Relaxed structures from a DFT study of Nb on W's site beside N on Se's site in free-standing monolayer 2H-WSe2

They can include metastable forms and reference structures, such as a clean host or a free molecule. Learned potentials proposed many of the starting structures, and made any amorphous part.

A slab (NNbSe71W35, charge -1, net moment 1 μB), relaxed in HSE06:
108
Lattice="19.7233 0 0 -9.8616 17.0809 0 0 0 19" pbc="T T F"
Se 0 1.943 7.671
Se -1.655 4.767 7.934
Se 1.656 4.768 7.933
Se -8.185 16.105 7.939
Se 8.185 16.105 7.94
Se 3.285 1.899 7.953
Se 6.575 1.899 7.991
Se 9.862 1.901 8.004
Se 13.148 1.899 7.992
Se 16.439 1.899 7.954
Se 4.937 4.748 7.981
Se 8.22 4.745 8.005
Se 11.504 4.744 8.005
Se 14.787 4.748 7.981
Se -3.29 7.601 7.982
Se 0 7.615 7.96
Se 3.29 7.602 7.982
Se 6.576 7.593 8.004
Se 9.862 7.591 8.009
Se 13.147 7.592 8.004
Se -4.929 10.436 7.999
Se -1.644 10.446 7.992
Se 1.644 10.446 7.992
Se 4.929 10.437 7.999
Se 8.217 10.436 8.005
Se 11.506 10.436 8.005
Se -6.564 13.274 7.991
Se -3.281 13.283 7.995
Se 0 13.287 7.996
Se 3.282 13.283 7.995
Se 6.564 13.274 7.991
Se 9.862 13.282 7.989
Se -4.908 16.123 7.971
Se -1.637 16.132 7.996
Se 1.637 16.132 7.996
Se 4.908 16.123 7.972
W -1.524 2.816 9.533
W 1.524 2.816 9.533
W 6.575 -0.002 9.649
Nb 0 0.127 9.558
W 4.911 2.849 9.632
W 14.813 2.849 9.632
W -3.284 5.693 9.628
W 0 5.702 9.594
W 3.284 5.694 9.627
W -1.639 8.54 9.642
W 1.639 8.54 9.642
W -8.212 14.232 9.636
W -4.926 14.237 9.649
W 4.926 14.237 9.649
W 8.212 14.232 9.637
W -6.563 17.075 9.611
W 3.287 17.079 9.65
W 6.563 17.075 9.611
W 9.862 0.001 9.661
W 8.212 2.845 9.662
W 11.512 2.845 9.662
W 6.568 5.69 9.658
W 9.862 5.692 9.669
W 13.155 5.691 9.659
W -4.924 8.538 9.659
W 4.924 8.538 9.658
W 8.217 8.54 9.668
W 11.507 8.54 9.668
W -6.568 11.386 9.661
W -3.285 11.386 9.658
W 0 11.389 9.655
W 3.285 11.386 9.658
W 6.568 11.386 9.661
W 9.862 11.393 9.66
W -1.641 14.234 9.658
W 1.642 14.234 9.658
N 0 1.943 10.465
Se 3.187 1.904 11.241
Se 16.537 1.904 11.242
Se -1.605 4.689 11.245
Se 1.605 4.689 11.244
Se 6.544 1.899 11.308
Se 9.862 1.899 11.322
Se 13.179 1.898 11.308
Se 4.905 4.735 11.301
Se 8.21 4.742 11.324
Se 11.514 4.741 11.324
Se 14.818 4.735 11.302
Se -3.271 7.575 11.306
Se 0 7.568 11.291
Se 3.271 7.575 11.306
Se 6.566 7.587 11.322
Se 9.862 7.591 11.329
Se 13.158 7.587 11.322
Se -4.925 10.436 11.321
Se -1.64 10.43 11.313
Se 1.641 10.43 11.313
Se 4.925 10.436 11.321
Se 8.217 10.445 11.323
Se 11.506 10.445 11.323
Se -6.575 13.296 11.31
Se -3.289 13.288 11.316
Se 0 13.284 11.319
Se 3.289 13.288 11.316
Se 6.575 13.296 11.311
Se 9.862 13.308 11.305
Se -4.941 16.143 11.302
Se -1.648 16.134 11.318
Se 1.648 16.134 11.318
Se 4.941 16.143 11.302
Se -8.222 16.171 11.272
Se 8.222 16.17 11.272

A slab (NNbSe71W35, charge -2), relaxed in r2SCAN+rVV10:
108
Lattice="19.7951 0 0 -9.8975 17.143 0 0 0 19" pbc="T T F"
Se 0 1.941 7.656
Se -1.663 4.771 7.94
Se 1.664 4.77 7.942
Se -8.226 16.162 7.927
Se 8.227 16.161 7.926
Se 3.29 1.918 7.953
Se 6.596 1.906 7.995
Se 9.897 1.906 8.012
Se 13.199 1.906 7.994
Se 16.505 1.917 7.951
Se 4.959 4.768 7.987
Se 8.25 4.761 8.015
Se 11.545 4.761 8.014
Se 14.837 4.768 7.986
Se -3.3 7.625 7.99
Se 0 7.631 7.971
Se 3.301 7.624 7.99
Se 6.599 7.621 8.014
Se 9.898 7.618 8.02
Se 13.196 7.621 8.013
Se -4.947 10.475 8.009
Se -1.649 10.481 8.002
Se 1.65 10.48 8.002
Se 4.947 10.474 8.009
Se 8.246 10.473 8.013
Se 11.549 10.473 8.013
Se -6.592 13.325 7.994
Se -3.296 13.333 8.004
Se 0 13.335 8.005
Se 3.296 13.332 8.003
Se 6.593 13.324 7.993
Se 9.898 13.322 7.991
Se -4.939 16.188 7.977
Se -1.647 16.191 8.004
Se 1.646 16.191 8.004
Se 4.938 16.187 7.975
Nb 0 0.141 9.547
W -1.511 2.808 9.541
W 1.51 2.808 9.544
W 3.291 -0.001 9.612
W 4.933 2.865 9.641
W 14.863 2.864 9.639
W 0 5.709 9.605
W 3.301 5.711 9.639
W 16.495 5.711 9.638
W 8.249 14.283 9.641
W 11.546 14.283 9.641
W 6.607 17.141 9.61
W 6.591 0 9.658
W 9.898 -0.001 9.671
W 13.203 0 9.656
W 8.239 2.852 9.673
W 11.556 2.852 9.672
W 6.594 5.712 9.671
W 9.898 5.712 9.681
W 13.202 5.712 9.67
W -4.939 8.568 9.671
W -1.645 8.566 9.654
W 1.645 8.566 9.654
W 4.939 8.569 9.671
W 8.246 8.572 9.681
W 11.55 8.572 9.681
W -6.592 11.431 9.671
W -3.297 11.429 9.67
W 0 11.429 9.668
W 3.297 11.429 9.67
W 6.592 11.431 9.671
W 9.898 11.431 9.67
W -4.95 14.293 9.657
W -1.649 14.286 9.669
W 1.649 14.286 9.669
W 4.95 14.292 9.656
N -0.001 1.96 10.519
Se 3.189 1.92 11.252
Se 6.563 1.905 11.323
Se 9.898 1.904 11.335
Se 13.233 1.904 11.321
Se 16.607 1.918 11.25
Se -1.614 4.688 11.26
Se 1.614 4.689 11.261
Se 4.926 4.751 11.316
Se 8.24 4.756 11.339
Se 11.557 4.756 11.338
Se 14.87 4.75 11.314
Se -3.281 7.597 11.322
Se 0 7.583 11.304
Se 3.282 7.597 11.323
Se 6.589 7.616 11.338
Se 9.898 7.619 11.344
Se 13.207 7.615 11.337
Se -4.944 10.475 11.335
Se -1.647 10.466 11.328
Se 1.647 10.466 11.328
Se 4.944 10.476 11.335
Se 8.246 10.485 11.338
Se 11.549 10.485 11.338
Se -3.306 13.34 11.329
Se 0 13.333 11.333
Se 3.306 13.34 11.329
Se -6.606 13.352 11.323
Se 6.607 13.353 11.323
Se 9.898 13.355 11.314
Se -8.275 16.238 11.289
Se -4.978 16.21 11.308
Se -1.659 16.195 11.33
Se 1.66 16.195 11.329
Se 4.978 16.21 11.306
Se 8.274 16.238 11.288

A slab (NNbSe71W35, charge -2), relaxed in HSE06:
108
Lattice="19.7233 0 0 -9.8616 17.0809 0 0 0 19" pbc="T T F"
Se 0 1.933 7.666
Se -1.656 4.752 7.944
Se 1.657 4.751 7.945
Se -8.2 16.106 7.931
Se 8.2 16.106 7.931
Se 3.277 1.911 7.955
Se 6.571 1.899 7.994
Se 9.862 1.899 8.01
Se 13.152 1.899 7.995
Se 16.446 1.91 7.955
Se 8.221 4.744 8.011
Se 11.503 4.744 8.011
Se 4.941 4.751 7.985
Se 14.783 4.751 7.986
Se -3.288 7.596 7.99
Se 0 7.603 7.972
Se 3.288 7.596 7.99
Se 6.575 7.594 8.01
Se 9.862 7.591 8.016
Se 13.148 7.594 8.011
Se -4.929 10.437 8.007
Se -1.644 10.442 8.001
Se 1.644 10.442 8.001
Se 4.929 10.437 8.007
Se 8.216 10.436 8.011
Se 11.508 10.435 8.011
Se -6.57 13.278 7.993
Se -3.285 13.285 8.002
Se 0 13.286 8.004
Se 3.285 13.285 8.002
Se 6.57 13.278 7.993
Se 9.862 13.274 7.99
Se -4.922 16.13 7.976
Se -1.641 16.132 8.003
Se 1.641 16.132 8.003
Se 4.922 16.129 7.977
Nb 0 0.143 9.549
W -1.508 2.798 9.543
W 1.506 2.798 9.544
W 3.28 -0.001 9.61
W 16.443 -0.001 9.61
W 4.916 2.857 9.636
W 14.808 2.857 9.637
W 0 5.689 9.604
W 3.291 5.689 9.635
W 16.433 5.689 9.635
W 8.221 14.229 9.638
W 11.502 14.229 9.638
W 6.568 0 9.653
W 9.862 0 9.666
W 13.155 0 9.653
W 8.21 2.843 9.667
W 11.513 2.843 9.667
W 6.571 5.692 9.664
W 9.862 5.692 9.674
W 13.153 5.692 9.665
W -4.922 8.538 9.665
W -1.639 8.535 9.65
W 1.639 8.535 9.65
W 4.922 8.538 9.665
W 8.216 8.541 9.674
W 11.508 8.54 9.674
W -6.569 11.39 9.666
W -3.285 11.387 9.665
W 0 11.387 9.663
W 3.285 11.387 9.665
W 6.569 11.39 9.666
W 9.862 11.388 9.665
W -4.932 14.241 9.653
W -1.643 14.235 9.664
W 1.643 14.235 9.664
W 4.932 14.241 9.653
N -0.001 1.95 10.515
Se 3.18 1.913 11.247
Se 16.544 1.913 11.247
Se 6.54 1.899 11.313
Se 9.862 1.897 11.325
Se 13.183 1.899 11.314
Se -1.609 4.672 11.256
Se 1.61 4.673 11.256
Se 4.911 4.735 11.308
Se 8.21 4.74 11.328
Se 11.513 4.74 11.329
Se 14.813 4.735 11.309
Se -3.271 7.569 11.314
Se 0 7.557 11.297
Se 3.271 7.569 11.314
Se 6.566 7.588 11.328
Se 9.862 7.591 11.334
Se 13.158 7.588 11.328
Se -4.927 10.438 11.326
Se -1.641 10.428 11.319
Se 1.641 10.428 11.319
Se 4.927 10.437 11.326
Se 8.216 10.446 11.328
Se 11.507 10.446 11.328
Se -6.583 13.304 11.315
Se -3.294 13.292 11.32
Se 0 13.285 11.324
Se 3.294 13.292 11.32
Se 6.583 13.304 11.315
Se 9.862 13.304 11.307
Se -1.653 16.136 11.321
Se 1.653 16.136 11.321
Se -8.245 16.178 11.282
Se -4.96 16.151 11.301
Se 4.96 16.151 11.301
Se 8.245 16.178 11.282

A slab (NNbSe71W35), relaxed in rev-vdW-DF2:
108
Lattice="19.8263 0 0 -9.9132 17.1701 0 0 0 19" pbc="T T F"
Se 0 1.958 7.646
Se 3.309 1.902 7.945
Se 16.517 1.903 7.946
Se -1.666 4.804 7.919
Se 1.666 4.805 7.919
Se 0 7.665 7.94
Se -8.218 16.188 7.942
Se 8.218 16.188 7.942
Se 6.617 1.906 7.979
Se 9.914 1.911 7.99
Se 13.211 1.907 7.98
Se 4.961 4.771 7.968
Se 8.264 4.77 7.99
Se 11.563 4.769 7.991
Se 14.864 4.771 7.969
Se -3.309 7.648 7.965
Se 3.309 7.649 7.964
Se 6.612 7.632 7.987
Se 9.913 7.63 7.993
Se 13.215 7.632 7.988
Se -4.955 10.49 7.983
Se -1.653 10.504 7.974
Se 1.653 10.504 7.974
Se 4.955 10.491 7.982
Se 8.261 10.491 7.99
Se 11.565 10.491 7.99
Se -6.589 13.338 7.978
Se 6.589 13.338 7.978
Se -3.294 13.351 7.98
Se 0 13.357 7.98
Se 3.294 13.351 7.98
Se 9.913 13.357 7.979
Se -4.922 16.203 7.958
Se -1.642 16.215 7.981
Se 1.642 16.216 7.982
Se 4.922 16.203 7.959
W -1.537 2.841 9.537
W 1.537 2.841 9.537
Nb 0.001 0.12 9.579
W 4.939 2.856 9.638
W 14.888 2.857 9.64
W -3.3 5.732 9.632
W 0 5.743 9.596
W 3.3 5.733 9.63
W -1.648 8.589 9.645
W 1.648 8.588 9.645
W -8.242 14.304 9.645
W 8.242 14.304 9.646
W -6.582 17.159 9.622
W 6.582 17.159 9.623
W 9.913 0.002 9.668
W 8.257 2.862 9.669
W 11.57 2.862 9.67
W 6.602 5.72 9.663
W 9.913 5.723 9.674
W 13.224 5.72 9.664
W -4.951 8.584 9.663
W 4.951 8.584 9.662
W 8.26 8.585 9.672
W 11.566 8.585 9.673
W -6.602 11.441 9.667
W -3.302 11.445 9.663
W 0 11.449 9.659
W 3.302 11.445 9.663
W 6.602 11.441 9.667
W 9.913 11.455 9.666
W -4.944 14.308 9.656
W -1.648 14.308 9.664
W 1.648 14.308 9.665
W 4.945 14.308 9.657
W -3.297 17.167 9.657
W 3.297 17.166 9.658
N 0.001 1.951 10.43
Se 3.211 1.91 11.264
Se 6.585 1.907 11.335
Se 13.241 1.907 11.336
Se 16.616 1.911 11.265
Se -1.614 4.728 11.262
Se 1.615 4.729 11.261
Se 4.929 4.761 11.324
Se 14.897 4.761 11.326
Se -3.289 7.623 11.331
Se 0 7.618 11.316
Se 3.289 7.623 11.331
Se 6.601 7.627 11.346
Se 13.226 7.628 11.347
Se -4.95 10.488 11.348
Se -1.648 10.487 11.338
Se 1.648 10.486 11.338
Se 4.95 10.488 11.347
Se 8.26 10.498 11.349
Se 11.566 10.499 11.349
Se -6.598 13.356 11.338
Se -3.301 13.354 11.344
Se 0 13.352 11.346
Se 3.3 13.353 11.344
Se 6.598 13.356 11.338
Se 9.913 13.379 11.33
Se -8.248 16.244 11.291
Se -4.951 16.22 11.333
Se -1.652 16.217 11.347
Se 1.652 16.216 11.347
Se 4.951 16.22 11.334
Se 8.248 16.244 11.29
Se 9.913 1.909 11.351
Se 8.253 4.768 11.35
Se 11.573 4.768 11.351
Se 9.913 7.632 11.354

A slab (NNbSe71W35, charge -1, net moment 1 μB), relaxed in rev-vdW-DF2:
108
Lattice="19.8263 0 0 -9.9132 17.1701 0 0 0 19" pbc="T T F"
Se 0 1.951 7.649
Se 3.302 1.91 7.937
Se 16.524 1.91 7.938
Se -1.665 4.793 7.918
Se 1.664 4.793 7.918
Se 0 7.655 7.944
Se -8.23 16.19 7.922
Se 8.23 16.19 7.923
Se 6.61 1.908 7.974
Se 9.914 1.91 7.988
Se 13.216 1.908 7.976
Se 4.961 4.772 7.965
Se 8.263 4.769 7.989
Se 11.564 4.769 7.99
Se 14.865 4.772 7.967
Se -3.307 7.642 7.966
Se 3.307 7.642 7.965
Se 6.61 7.632 7.987
Se 9.913 7.631 7.993
Se 13.216 7.632 7.988
Se -4.955 10.491 7.983
Se -1.652 10.501 7.975
Se 1.653 10.501 7.975
Se 4.955 10.491 7.983
Se 8.26 10.491 7.988
Se 11.566 10.491 7.988
Se -6.598 13.343 7.973
Se 6.597 13.344 7.973
Se -3.298 13.352 7.978
Se 0 13.357 7.98
Se 3.298 13.352 7.979
Se 9.913 13.353 7.973
Se -4.935 16.208 7.954
Se -1.646 16.216 7.98
Se 1.646 16.216 7.98
Se 4.935 16.208 7.955
W -1.53 2.831 9.537
W 1.53 2.831 9.537
Nb 0 0.127 9.561
W 4.938 2.861 9.635
W 14.888 2.861 9.637
W -3.3 5.725 9.632
W 0 5.732 9.597
W 3.3 5.725 9.631
W -1.648 8.585 9.645
W 1.648 8.584 9.645
W -8.252 14.308 9.639
W 8.252 14.308 9.64
W -6.6 17.163 9.613
W 6.6 17.163 9.614
W 9.913 0 9.665
W 8.254 2.859 9.666
W 11.572 2.859 9.666
W 6.602 5.72 9.662
W 9.913 5.722 9.672
W 13.224 5.721 9.663
W -4.949 8.583 9.662
W 4.949 8.583 9.662
W 8.259 8.585 9.671
W 11.567 8.586 9.671
W -6.602 11.446 9.664
W -3.302 11.447 9.661
W 0 11.448 9.658
W 3.302 11.446 9.661
W 6.602 11.446 9.664
W 9.913 11.453 9.663
W -4.951 14.312 9.652
W -1.65 14.308 9.661
W 1.65 14.309 9.662
W 4.951 14.311 9.653
W -3.304 17.168 9.652
W 3.304 17.168 9.653
N 0 1.957 10.477
Se 3.203 1.914 11.263
Se 6.579 1.907 11.332
Se 9.913 1.908 11.345
Se 13.247 1.907 11.333
Se 16.624 1.915 11.264
Se -1.614 4.714 11.268
Se 1.614 4.714 11.267
Se 4.93 4.759 11.323
Se 8.252 4.766 11.347
Se 11.574 4.766 11.347
Se 14.896 4.76 11.325
Se -3.288 7.617 11.33
Se 0 7.608 11.314
Se 3.288 7.616 11.33
Se 6.6 7.627 11.345
Se 13.227 7.628 11.345
Se -4.951 10.491 11.344
Se -1.649 10.486 11.336
Se 1.649 10.485 11.336
Se 4.951 10.491 11.344
Se 8.26 10.5 11.346
Se 11.567 10.501 11.346
Se -6.608 13.366 11.333
Se -3.306 13.358 11.339
Se 0 13.353 11.342
Se 3.306 13.357 11.34
Se 6.608 13.366 11.334
Se 9.913 13.379 11.326
Se -4.969 16.228 11.324
Se -1.657 16.218 11.341
Se 1.657 16.218 11.341
Se 4.968 16.227 11.325
Se -8.268 16.255 11.294
Se 8.268 16.255 11.295
Se 9.913 7.632 11.351

A slab (NNbSe71W35, charge -2), relaxed in rev-vdW-DF2:
108
Lattice="19.8263 0 0 -9.9132 17.1701 0 0 0 19" pbc="T T F"
Se 0 1.941 7.646
Se 3.295 1.92 7.939
Se 16.532 1.919 7.937
Se -1.665 4.778 7.926
Se 1.666 4.777 7.928
Se -8.241 16.191 7.912
Se 8.242 16.19 7.911
Se 6.606 1.908 7.977
Se 9.913 1.909 7.993
Se 13.22 1.908 7.976
Se 4.964 4.774 7.97
Se 8.262 4.768 7.994
Se 11.564 4.768 7.993
Se 14.863 4.774 7.969
Se -3.304 7.637 7.971
Se 0 7.643 7.954
Se 3.305 7.636 7.971
Se 6.609 7.633 7.993
Se 9.913 7.631 7.998
Se 13.218 7.633 7.992
Se -4.954 10.492 7.989
Se -1.652 10.498 7.982
Se 1.652 10.497 7.982
Se 4.954 10.492 7.989
Se 8.259 10.492 7.992
Se 11.568 10.492 7.992
Se -6.603 13.349 7.975
Se 6.603 13.348 7.974
Se 9.914 13.348 7.973
Se -3.302 13.354 7.984
Se 0 13.356 7.985
Se 3.301 13.353 7.983
Se -4.947 16.214 7.959
Se -1.65 16.216 7.985
Se 1.649 16.216 7.984
Se 4.946 16.213 7.958
Nb 0 0.137 9.549
W -1.515 2.814 9.546
W 1.514 2.814 9.548
W 4.942 2.868 9.64
W 14.885 2.867 9.639
W -3.304 5.722 9.638
W 0 5.72 9.606
W 3.305 5.721 9.639
W -8.26 14.308 9.64
W 8.26 14.308 9.64
W -6.616 17.167 9.613
W 6.616 17.166 9.611
W 6.603 -0.001 9.656
W 9.913 -0.001 9.668
W 13.223 -0.001 9.654
W 8.252 2.857 9.669
W 11.574 2.857 9.669
W 6.604 5.722 9.667
W 9.913 5.721 9.676
W 13.223 5.722 9.665
W -4.947 8.582 9.666
W -1.647 8.581 9.652
W 1.647 8.58 9.652
W 4.947 8.583 9.667
W 8.258 8.586 9.675
W 11.568 8.586 9.675
W -3.302 11.447 9.666
W 0 11.447 9.664
W 3.302 11.447 9.666
W -6.603 11.451 9.667
W 6.603 11.451 9.667
W 9.913 11.451 9.665
W -4.957 14.315 9.655
W -1.652 14.308 9.666
W 1.651 14.308 9.665
W 4.957 14.315 9.654
N -0.001 1.961 10.525
Se 3.196 1.922 11.269
Se 6.575 1.907 11.337
Se 9.914 1.907 11.347
Se 13.252 1.907 11.336
Se 16.63 1.921 11.267
Se -1.617 4.698 11.278
Se 1.617 4.698 11.278
Se 4.934 4.759 11.33
Se 8.253 4.765 11.35
Se 11.574 4.765 11.349
Se 14.893 4.759 11.328
Se -3.287 7.611 11.336
Se 0 7.597 11.319
Se 3.287 7.611 11.337
Se 6.6 7.628 11.349
Se 13.227 7.628 11.348
Se -4.952 10.492 11.347
Se -1.649 10.483 11.341
Se 1.649 10.483 11.34
Se 4.952 10.493 11.347
Se 8.26 10.502 11.349
Se 11.567 10.502 11.349
Se -6.617 13.374 11.337
Se -3.311 13.361 11.342
Se 0 13.354 11.346
Se 3.311 13.361 11.342
Se 6.616 13.374 11.336
Se 9.913 13.378 11.327
Se -4.985 16.235 11.323
Se -1.661 16.219 11.343
Se 1.661 16.219 11.342
Se 4.984 16.234 11.322
Se -8.289 16.264 11.303
Se 8.288 16.264 11.302
Se 9.913 7.632 11.354
